Relaxed structures from a DFT study of 3-hexyne adsorbed on bare Co(0001)

They can include metastable forms and reference structures, such as a clean host or a free molecule. Learned potentials proposed many of the starting structures, and made any amorphous part.

A slab (C6Co112H10, net moment 199.8 μB), relaxed in r2SCAN+rVV10 with the first 56 atoms held:
128
Lattice="13.0347 0 0 -6.5174 11.2884 0 0 0 30" pbc="T T F"
Co 3.724 0.537 5
Co 10.242 0.537 5
Co -0.466 1.344 5
Co 6.052 1.344 5
Co 1.862 2.15 5
Co 8.38 2.15 5
Co 4.19 2.957 5
Co 10.707 2.957 5
Co 0 3.763 5
Co 6.517 3.763 5
Co 2.328 4.569 5
Co 8.845 4.569 5
Co -1.862 5.375 5
Co 4.655 5.375 5
Co 0.466 6.182 5
Co 6.983 6.182 5
Co -3.724 6.988 5
Co 2.793 6.988 5
Co -1.397 7.794 5
Co 5.121 7.794 5
Co 0.931 8.601 5
Co 7.448 8.601 5
Co -3.259 9.407 5
Co 3.259 9.407 5
Co -0.931 10.213 5
Co 5.586 10.213 5
Co -5.121 11.02 5
Co 1.397 11.02 5
Co 5.121 0.269 7.001
Co 11.638 0.269 7.001
Co 0.931 1.075 7.001
Co 7.448 1.075 7.001
Co 3.259 1.881 7.001
Co 9.776 1.881 7.001
Co -0.931 2.688 7.001
Co 5.586 2.688 7.001
Co 1.397 3.494 7.001
Co 7.914 3.494 7.001
Co 3.724 4.3 7.001
Co 10.242 4.3 7.001
Co -0.466 5.107 7.001
Co 6.052 5.107 7.001
Co 1.862 5.913 7.001
Co 8.38 5.913 7.001
Co -2.328 6.719 7.001
Co 4.19 6.719 7.001
Co 0 7.526 7.001
Co 6.517 7.526 7.001
Co -4.19 8.332 7.001
Co 2.328 8.332 7.001
Co -1.862 9.138 7.001
Co 4.655 9.138 7.001
Co 0.466 9.945 7.001
Co 6.983 9.945 7.001
Co -3.724 10.751 7.001
Co 2.793 10.751 7.001
Co 3.734 0.545 9.059
Co 10.247 0.544 9.059
Co -0.458 1.348 9.058
Co 6.06 1.351 9.056
Co 1.872 2.155 9.061
Co 8.388 2.168 9.07
Co 4.2 2.965 9.06
Co 10.715 2.97 9.057
Co 0.012 3.768 9.059
Co 6.536 3.775 9.072
Co 2.34 4.577 9.063
Co 8.857 4.583 9.104
Co -1.859 5.379 9.09
Co 4.667 5.384 9.062
Co 0.472 6.184 9.054
Co 6.998 6.191 9.062
Co -3.717 6.992 9.085
Co 2.799 6.997 9.06
Co -1.4 7.79 9.07
Co 5.124 7.802 9.057
Co 0.933 8.604 9.061
Co 7.452 8.61 9.057
Co -3.255 9.414 9.051
Co 3.261 9.414 9.065
Co -0.926 10.216 9.062
Co 5.589 10.218 9.063
Co -5.114 11.027 9.063
Co 1.401 11.024 9.062
Co 5.13 0.276 10.984
Co 11.646 0.273 10.986
Co 0.945 1.076 10.988
Co 7.454 1.075 10.974
Co 3.268 1.886 10.986
Co 9.792 1.862 10.972
Co -0.917 2.681 10.974
Co 5.592 2.692 10.974
Co 1.409 3.494 10.986
Co 7.921 3.493 11.048
Co 3.725 4.3 10.988
Co -0.431 5.103 10.986
Co 6.037 5.119 10.981
Co 1.871 5.923 10.983
Co 4.193 6.73 10.984
Co -0.003 7.527 10.975
Co 6.511 7.542 10.975
Co 2.329 8.336 10.988
Co -4.197 8.371 10.976
Co -1.858 9.136 10.975
Co 4.653 9.149 10.988
Co 0.464 9.942 10.99
Co 6.985 9.957 10.988
Co -3.71 10.761 10.982
Co 2.79 10.75 10.989
Co 10.295 4.25 11.081
Co 8.332 5.974 11.081
Co -2.35 6.699 11.061
C 8.838 4.604 12.505
C 9.787 5.615 12.52
H 7.854 2.994 13.567
H 6.211 4.846 13.567
H -0.622 5.374 13.569
H -2.284 7.206 13.628
C 8.207 4.014 13.755
C -2.625 6.177 13.787
C 7.046 4.858 14.277
C -1.455 5.331 14.281
H -1.734 4.281 14.391
H 7.336 5.9 14.419
H 8.988 3.927 14.52
H -3.407 6.232 14.555
H 6.682 4.461 15.227
H -1.092 5.701 15.242

A slab (C6Co112H10, net moment 199.8 μB), relaxed in r2SCAN+rVV10 with the first 56 atoms held:
128
Lattice="13.0347 0 0 -6.5174 11.2884 0 0 0 30" pbc="T T F"
Co 3.724 0.537 5
Co 10.242 0.537 5
Co -0.466 1.344 5
Co 6.052 1.344 5
Co 1.862 2.15 5
Co 8.38 2.15 5
Co 4.19 2.957 5
Co 10.707 2.957 5
Co 0 3.763 5
Co 6.517 3.763 5
Co 2.328 4.569 5
Co 8.845 4.569 5
Co -1.862 5.375 5
Co 4.655 5.375 5
Co 0.466 6.182 5
Co 6.983 6.182 5
Co -3.724 6.988 5
Co 2.793 6.988 5
Co -1.397 7.794 5
Co 5.121 7.794 5
Co 0.931 8.601 5
Co 7.448 8.601 5
Co -3.259 9.407 5
Co 3.259 9.407 5
Co -0.931 10.213 5
Co 5.586 10.213 5
Co -5.121 11.02 5
Co 1.397 11.02 5
Co 5.121 0.269 7.001
Co 11.638 0.269 7.001
Co 0.931 1.075 7.001
Co 7.448 1.075 7.001
Co 3.259 1.881 7.001
Co 9.776 1.881 7.001
Co -0.931 2.688 7.001
Co 5.586 2.688 7.001
Co 1.397 3.494 7.001
Co 7.914 3.494 7.001
Co 3.724 4.3 7.001
Co 10.242 4.3 7.001
Co -0.466 5.107 7.001
Co 6.052 5.107 7.001
Co 1.862 5.913 7.001
Co 8.38 5.913 7.001
Co -2.328 6.719 7.001
Co 4.19 6.719 7.001
Co 0 7.526 7.001
Co 6.517 7.526 7.001
Co -4.19 8.332 7.001
Co 2.328 8.332 7.001
Co -1.862 9.138 7.001
Co 4.655 9.138 7.001
Co 0.466 9.945 7.001
Co 6.983 9.945 7.001
Co -3.724 10.751 7.001
Co 2.793 10.751 7.001
Co 3.728 0.54 9.086
Co 10.248 0.548 9.061
Co 6.048 1.341 9.067
Co -0.461 1.351 9.058
Co 1.865 2.16 9.057
Co 8.381 2.155 9.061
Co 4.193 2.962 9.052
Co 10.71 2.965 9.065
Co 0.002 3.768 9.063
Co 6.521 3.765 9.062
Co 2.334 4.576 9.063
Co 8.849 4.574 9.062
Co -1.857 5.384 9.06
Co 4.664 5.383 9.059
Co 0.473 6.185 9.058
Co 6.99 6.187 9.055
Co -3.717 7.007 9.073
Co 2.802 6.993 9.061
Co -1.388 7.808 9.058
Co 5.13 7.803 9.059
Co 0.942 8.606 9.059
Co 7.468 8.613 9.07
Co -3.247 9.42 9.109
Co 3.27 9.415 9.063
Co -0.926 10.217 9.085
Co 5.596 10.223 9.058
Co -5.102 11.029 9.062
Co 1.403 11.023 9.053
Co 11.642 0.281 10.985
Co 0.927 1.088 10.977
Co 7.441 1.078 10.973
Co 3.251 1.919 10.975
Co 9.777 1.886 10.988
Co -0.934 2.699 10.989
Co 5.589 2.681 10.977
Co 1.398 3.505 10.988
Co 7.911 3.491 10.99
Co 3.737 4.31 10.982
Co 10.239 4.301 10.989
Co -0.458 5.111 10.986
Co 6.06 5.113 10.984
Co 1.876 5.913 10.988
Co 8.383 5.91 10.973
Co -2.312 6.704 10.975
Co 4.197 6.723 10.986
Co 0.018 7.518 10.974
Co 6.517 7.53 10.969
Co 2.341 8.333 10.986
Co 4.656 9.139 10.988
Co 0.504 9.945 10.984
Co 6.964 9.962 10.97
Co 2.803 10.763 10.98
Co 5.092 0.244 11.052
Co -4.192 8.334 11.054
Co -1.796 9.092 11.078
Co -3.767 10.803 11.097
C -3.218 9.421 12.498
C -2.304 10.462 12.546
H 8.31 8.143 13.373
H 0.374 10.973 13.496
C -3.845 8.724 13.689
H 4.754 0.863 13.765
H -2.493 7.032 13.752
C -1.768 11.061 13.837
H -0.293 9.489 14.171
C -0.366 10.577 14.201
C -2.885 7.799 14.428
H -4.24 9.5 14.356
H -2.47 10.806 14.641
H -2.036 8.345 14.838
H -3.401 7.296 15.247
H -0.091 10.919 15.201

A slab (C6Co112H10, net moment 199.8 μB), relaxed in r2SCAN+rVV10 with the first 56 atoms held:
128
Lattice="13.0347 0 0 -6.5174 11.2884 0 0 0 30" pbc="T T F"
Co 3.724 0.537 5
Co 10.242 0.537 5
Co -0.466 1.344 5
Co 6.052 1.344 5
Co 1.862 2.15 5
Co 8.38 2.15 5
Co 4.19 2.957 5
Co 10.707 2.957 5
Co 0 3.763 5
Co 6.517 3.763 5
Co 2.328 4.569 5
Co 8.845 4.569 5
Co -1.862 5.375 5
Co 4.655 5.375 5
Co 0.466 6.182 5
Co 6.983 6.182 5
Co -3.724 6.988 5
Co 2.793 6.988 5
Co -1.397 7.794 5
Co 5.121 7.794 5
Co 0.931 8.601 5
Co 7.448 8.601 5
Co -3.259 9.407 5
Co 3.259 9.407 5
Co -0.931 10.213 5
Co 5.586 10.213 5
Co -5.121 11.02 5
Co 1.397 11.02 5
Co 5.121 0.269 7.001
Co 11.638 0.269 7.001
Co 0.931 1.075 7.001
Co 7.448 1.075 7.001
Co 3.259 1.881 7.001
Co 9.776 1.881 7.001
Co -0.931 2.688 7.001
Co 5.586 2.688 7.001
Co 1.397 3.494 7.001
Co 7.914 3.494 7.001
Co 3.724 4.3 7.001
Co 10.242 4.3 7.001
Co -0.466 5.107 7.001
Co 6.052 5.107 7.001
Co 1.862 5.913 7.001
Co 8.38 5.913 7.001
Co -2.328 6.719 7.001
Co 4.19 6.719 7.001
Co 0 7.526 7.001
Co 6.517 7.526 7.001
Co -4.19 8.332 7.001
Co 2.328 8.332 7.001
Co -1.862 9.138 7.001
Co 4.655 9.138 7.001
Co 0.466 9.945 7.001
Co 6.983 9.945 7.001
Co -3.724 10.751 7.001
Co 2.793 10.751 7.001
Co 3.728 0.544 9.051
Co 10.244 0.544 9.065
Co -0.463 1.349 9.063
Co 6.056 1.346 9.062
Co 1.869 2.157 9.063
Co 8.384 2.155 9.062
Co 4.199 2.964 9.059
Co 10.713 2.963 9.059
Co 0.008 3.767 9.058
Co 6.525 3.77 9.056
Co 2.338 4.574 9.061
Co 8.854 4.587 9.069
Co -1.854 5.389 9.057
Co 4.666 5.384 9.06
Co 0.477 6.187 9.059
Co 7.002 6.194 9.072
Co -3.713 7.002 9.103
Co 2.805 6.996 9.063
Co -1.393 7.798 9.089
Co 5.132 7.803 9.062
Co 0.937 8.602 9.054
Co 7.463 8.609 9.062
Co -3.252 9.411 9.084
Co 3.265 9.415 9.06
Co -0.934 10.209 9.07
Co 5.59 10.221 9.057
Co -5.117 11.029 9.057
Co 1.398 11.023 9.062
Co 5.125 0.266 10.975
Co 11.635 0.279 10.988
Co 0.933 1.087 10.988
Co 7.447 1.072 10.99
Co 3.273 1.891 10.982
Co 9.773 1.88 10.989
Co -0.923 2.691 10.986
Co 5.596 2.695 10.984
Co 1.41 3.494 10.988
Co 7.92 3.494 10.974
Co 3.733 4.305 10.986
Co 10.258 4.28 10.971
Co -0.451 5.1 10.974
Co 6.058 5.11 10.973
Co 1.875 5.912 10.986
Co 8.387 5.912 11.046
Co 4.191 6.719 10.988
Co 0.034 7.522 10.986
Co 6.503 7.537 10.981
Co 2.336 8.342 10.983
Co 4.658 9.149 10.985
Co 0.462 9.946 10.975
Co 6.976 9.961 10.975
Co -3.732 10.789 10.975
Co 2.795 10.755 10.988
Co -2.274 6.668 11.08
Co -4.237 8.392 11.08
Co -1.885 9.118 11.06
C -3.733 7.022 12.503
C -2.783 8.033 12.517
H 8.34 5.408 13.578
H 6.669 7.234 13.557
H -0.153 7.817 13.567
H -1.836 9.627 13.632
C 8.676 6.435 13.758
C -2.165 8.595 13.787
C 7.501 7.264 14.27
C -0.986 7.76 14.278
H -1.251 6.706 14.383
H 7.773 8.312 14.408
H -3.577 6.367 14.523
H -2.948 8.637 14.554
H 7.14 6.866 15.22
H -0.627 8.131 15.24

The free adsorbate (C6H10), relaxed in r2SCAN+rVV10:
16
C6H10
C -2.86 -0.634 0.297
C -1.61 -1.274 -0.315
C -0.464 -0.381 -0.315
C 0.463 0.39 -0.304
C 1.609 1.283 -0.28
C 2.861 0.624 0.307
H -2.675 -0.342 1.33
H -3.696 -1.334 0.279
H -3.144 0.259 -0.259
H -1.823 -1.589 -1.342
H -1.357 -2.186 0.235
H 1.819 1.631 -1.296
H 1.358 2.177 0.301
H 2.68 0.299 1.331
H 3.697 1.325 0.309
H 3.144 -0.251 -0.278

A slab (C6Co112H10, net moment 185.5 μB), relaxed in rev-vdW-DF2 with the first 56 atoms held:
128
Lattice="13.0856 0 0 -6.5428 11.3324 0 0 0 30.117" pbc="T T F"
Co 3.738 0.539 5.019
Co 10.282 0.539 5.019
Co -0.468 1.349 5.019
Co 6.076 1.349 5.019
Co 1.869 2.158 5.019
Co 8.413 2.158 5.019
Co 4.206 2.969 5.019
Co 10.749 2.969 5.019
Co 0 3.778 5.019
Co 6.542 3.778 5.019
Co 2.337 4.587 5.019
Co 8.879 4.587 5.019
Co -1.869 5.396 5.019
Co 4.673 5.396 5.019
Co 0.468 6.206 5.019
Co 7.01 6.206 5.019
Co -3.739 7.015 5.019
Co 2.804 7.015 5.019
Co -1.402 7.824 5.019
Co 5.141 7.824 5.019
Co 0.935 8.634 5.019
Co 7.477 8.634 5.019
Co -3.272 9.444 5.019
Co 3.272 9.444 5.019
Co -0.935 10.253 5.019
Co 5.608 10.253 5.019
Co -5.141 11.063 5.019
Co 1.402 11.063 5.019
Co 5.141 0.27 7.028
Co 11.683 0.27 7.028
Co 0.935 1.079 7.028
Co 7.477 1.079 7.028
Co 3.272 1.888 7.028
Co 9.814 1.888 7.028
Co -0.935 2.698 7.028
Co 5.608 2.698 7.028
Co 1.402 3.508 7.028
Co 7.945 3.508 7.028
Co 3.738 4.317 7.028
Co 10.282 4.317 7.028
Co -0.468 5.127 7.028
Co 6.076 5.127 7.028
Co 1.869 5.936 7.028
Co 8.413 5.936 7.028
Co -2.337 6.745 7.028
Co 4.206 6.745 7.028
Co 0 7.555 7.028
Co 6.542 7.555 7.028
Co -4.206 8.364 7.028
Co 2.337 8.364 7.028
Co -1.869 9.174 7.028
Co 4.673 9.174 7.028
Co 0.468 9.984 7.028
Co 7.01 9.984 7.028
Co -3.739 10.793 7.028
Co 2.804 10.793 7.028
Co 3.747 0.541 9.072
Co 10.287 0.538 9.073
Co -0.46 1.348 9.073
Co 6.083 1.349 9.068
Co 1.878 2.158 9.075
Co 8.422 2.164 9.077
Co 4.215 2.97 9.073
Co 10.756 2.968 9.065
Co 0.01 3.775 9.069
Co 6.555 3.783 9.079
Co 2.345 4.588 9.075
Co 8.89 4.593 9.099
Co -1.867 5.393 9.092
Co 4.68 5.399 9.075
Co 0.473 6.204 9.067
Co 7.018 6.207 9.069
Co -3.735 7.013 9.088
Co 2.809 7.016 9.074
Co -1.402 7.819 9.072
Co 5.145 7.826 9.073
Co 0.936 8.633 9.075
Co 7.479 8.637 9.067
Co -3.267 9.447 9.065
Co 3.274 9.443 9.075
Co -0.93 10.251 9.074
Co 5.611 10.253 9.074
Co -5.135 11.064 9.074
Co 1.407 11.063 9.074
Co 5.151 0.274 11.017
Co 11.691 0.27 11.018
Co 0.948 1.077 11.02
Co 7.485 1.08 11.003
Co 3.28 1.89 11.02
Co 9.831 1.865 11.004
Co -0.918 2.692 11.01
Co 5.616 2.7 11.003
Co 1.413 3.504 11.016
Co 3.74 4.314 11.019
Co -0.434 5.119 11.009
Co 6.056 5.137 11.008
Co 1.88 5.94 11.015
Co 4.207 6.753 11.018
Co -0.002 7.551 11.004
Co 6.538 7.571 11.01
Co -4.214 8.397 11.003
Co 2.336 8.364 11.02
Co -1.869 9.171 11.004
Co 4.669 9.18 11.019
Co 0.467 9.978 11.021
Co 7.012 9.99 11.015
Co -3.727 10.802 11.015
Co 2.801 10.789 11.02
Co 7.958 3.512 11.057
Co 10.341 4.266 11.098
Co 8.365 6 11.097
Co -2.351 6.73 11.062
C 8.869 4.613 12.489
C 9.823 5.64 12.503
H 7.881 2.992 13.552
H 6.249 4.872 13.588
H -0.645 5.389 13.599
H -2.304 7.248 13.605
C 8.246 4.016 13.746
C -2.654 6.215 13.776
C 7.095 4.861 14.298
C -1.491 5.374 14.309
H 9.046 3.912 14.502
H -1.778 4.322 14.454
H 7.394 5.906 14.465
H -3.454 6.289 14.534
H 6.732 4.442 15.248
H -1.134 5.777 15.269

A slab (C6Co112H10, net moment 187.7 μB), relaxed in vdW-DF2 with the first 56 atoms held:
128
Lattice="13.4975 0 0 -6.7487 11.6892 0 0 0 31.065" pbc="T T F"
Co 3.856 0.556 5.177
Co 10.606 0.556 5.177
Co -0.483 1.392 5.177
Co 6.267 1.392 5.177
Co 1.928 2.226 5.177
Co 8.678 2.226 5.177
Co 4.339 3.062 5.177
Co 11.087 3.062 5.177
Co 0 3.897 5.177
Co 6.748 3.897 5.177
Co 2.411 4.731 5.177
Co 9.159 4.731 5.177
Co -1.928 5.566 5.177
Co 4.82 5.566 5.177
Co 0.482 6.402 5.177
Co 7.231 6.402 5.177
Co -3.856 7.236 5.177
Co 2.892 7.236 5.177
Co -1.447 8.071 5.177
Co 5.303 8.071 5.177
Co 0.964 8.906 5.177
Co 7.712 8.906 5.177
Co -3.375 9.741 5.177
Co 3.375 9.741 5.177
Co -0.964 10.576 5.177
Co 5.784 10.576 5.177
Co -5.303 11.411 5.177
Co 1.447 11.411 5.177
Co 5.303 0.279 7.249
Co 12.051 0.279 7.249
Co 0.964 1.113 7.249
Co 7.712 1.113 7.249
Co 3.375 1.948 7.249
Co 10.123 1.948 7.249
Co -0.964 2.783 7.249
Co 5.784 2.783 7.249
Co 1.447 3.618 7.249
Co 8.195 3.618 7.249
Co 3.856 4.453 7.249
Co 10.606 4.453 7.249
Co -0.483 5.288 7.249
Co 6.267 5.288 7.249
Co 1.928 6.123 7.249
Co 8.677 6.123 7.249
Co -2.411 6.957 7.249
Co 4.339 6.957 7.249
Co 0 7.793 7.249
Co 6.748 7.793 7.249
Co -4.339 8.628 7.249
Co 2.411 8.628 7.249
Co -1.928 9.462 7.249
Co 4.82 9.462 7.249
Co 0.483 10.298 7.249
Co 7.231 10.298 7.249
Co -3.856 11.133 7.249
Co 2.892 11.133 7.249
Co 0.491 6.401 9.35
Co -3.367 9.744 9.349
Co 3.868 0.558 9.36
Co 10.614 0.555 9.358
Co -0.471 1.389 9.359
Co 6.277 1.392 9.355
Co 1.942 2.225 9.362
Co 8.69 2.239 9.368
Co 4.352 3.065 9.361
Co 11.097 3.066 9.356
Co 0.015 3.892 9.352
Co 6.77 3.903 9.368
Co 2.422 4.733 9.363
Co 9.176 4.742 9.397
Co -1.926 5.56 9.388
Co 4.829 5.571 9.359
Co 7.246 6.404 9.36
Co -3.853 7.231 9.387
Co 2.898 7.238 9.361
Co -1.45 8.059 9.367
Co 5.308 8.073 9.358
Co 0.965 8.905 9.363
Co 7.716 8.91 9.353
Co 3.377 9.741 9.363
Co -0.958 10.571 9.363
Co 5.789 10.576 9.362
Co -5.293 11.412 9.362
Co 1.453 11.413 9.363
Co 7.726 1.119 11.346
Co 10.146 1.915 11.341
Co 5.801 2.788 11.344
Co -0.432 5.278 11.34
Co 6.238 5.299 11.341
Co -0.005 7.787 11.346
Co -4.348 8.672 11.341
Co -1.927 9.454 11.347
Co 5.317 0.283 11.359
Co 12.063 0.278 11.36
Co 0.983 1.109 11.363
Co 3.39 1.951 11.363
Co -0.94 2.773 11.351
Co 1.462 3.611 11.359
Co 8.223 3.638 11.408
Co 3.858 4.45 11.362
Co 1.942 6.128 11.357
Co -2.438 6.922 11.42
Co 4.34 6.968 11.36
Co 6.742 7.812 11.351
Co 2.409 8.627 11.363
Co 4.815 9.47 11.362
Co 0.482 10.292 11.365
Co 7.233 10.306 11.358
Co -3.839 11.143 11.357
Co 2.89 11.127 11.363
Co 10.691 4.383 11.472
Co 8.608 6.202 11.475
C 9.172 4.778 12.919
C 10.118 5.792 12.931
H 8.203 3.141 13.989
H -2.42 7.41 14.033
H 6.553 5.01 14.117
H -0.762 5.547 14.124
C 8.566 4.152 14.191
C -2.778 6.394 14.216
C 7.408 4.98 14.798
C -1.617 5.558 14.805
H 9.368 4.042 14.929
H -1.911 4.522 14.984
H 7.707 6.01 15.001
H -3.581 6.485 14.957
H 7.078 4.525 15.735
H -1.289 5.994 15.752

The free adsorbate (C6H10), relaxed in rev-vdW-DF2:
16
C6H10
C 2.662 -0.185 0.796
C 1.993 0.816 -0.158
C 0.608 0.475 -0.459
C -0.539 0.164 -0.7
C -1.926 -0.203 -0.954
C -2.73 -0.438 0.334
H 2.124 -0.229 1.753
H 3.702 0.109 0.996
H 2.663 -1.194 0.362
H 2.568 0.87 -1.098
H 2.034 1.828 0.28
H -2.409 0.589 -1.551
H -1.956 -1.113 -1.578
H -2.284 -1.248 0.927
H -3.767 -0.711 0.097
H -2.742 0.469 0.954

The free adsorbate (C6H10), relaxed in vdW-DF2:
16
C6H10
C 2.673 -0.185 0.807
C 2.002 0.818 -0.167
C 0.607 0.478 -0.469
C -0.537 0.17 -0.707
C -1.935 -0.196 -0.962
C -2.741 -0.447 0.339
H 2.136 -0.215 1.757
H 3.706 0.109 1.002
H 2.671 -1.19 0.385
H 2.578 0.857 -1.098
H 2.048 1.825 0.262
H -2.42 0.597 -1.541
H -1.968 -1.095 -1.587
H -2.296 -1.258 0.917
H -3.772 -0.716 0.1
H -2.752 0.448 0.962
